Relaxed point defects in Zr2AlGe (Amm2)

Each is one defect in a periodic cell, named by the atoms that it adds and removes. Nearby atoms may have rearranged, and its site needn't be the most stable one. Unless it was free, the lattice is the bulk crystal's, which may come from another functional.

One interstitial He atom (Al4Ge4HeZr8), relaxed in r2SCAN with the lattice free:
17
Lattice="3.9028 -7.733 0.0274 -0.0104 9.6792 -5.1938 -0.001 15.4654 -0.0403" pbc="T T T"
Ge 1.871 7.775 -4.424
Ge 1.862 11.617 -4.387
Ge 1.871 15.506 -4.446
Ge 1.865 19.355 -4.433
Zr 3.822 5.906 -3.762
Zr 3.82 1.891 -3.715
Zr 3.826 9.673 -3.657
Zr 3.823 13.559 -3.74
He 3.738 3.537 -2.544
Zr 1.854 0.028 -1.56
Zr 1.906 7.763 -1.584
Zr 1.785 3.885 -1.505
Zr 1.984 11.619 -1.517
Al 3.834 -1.831 -0.881
Al 3.833 5.811 -0.906
Al 3.836 -5.816 -0.81
Al 3.829 1.836 -0.77
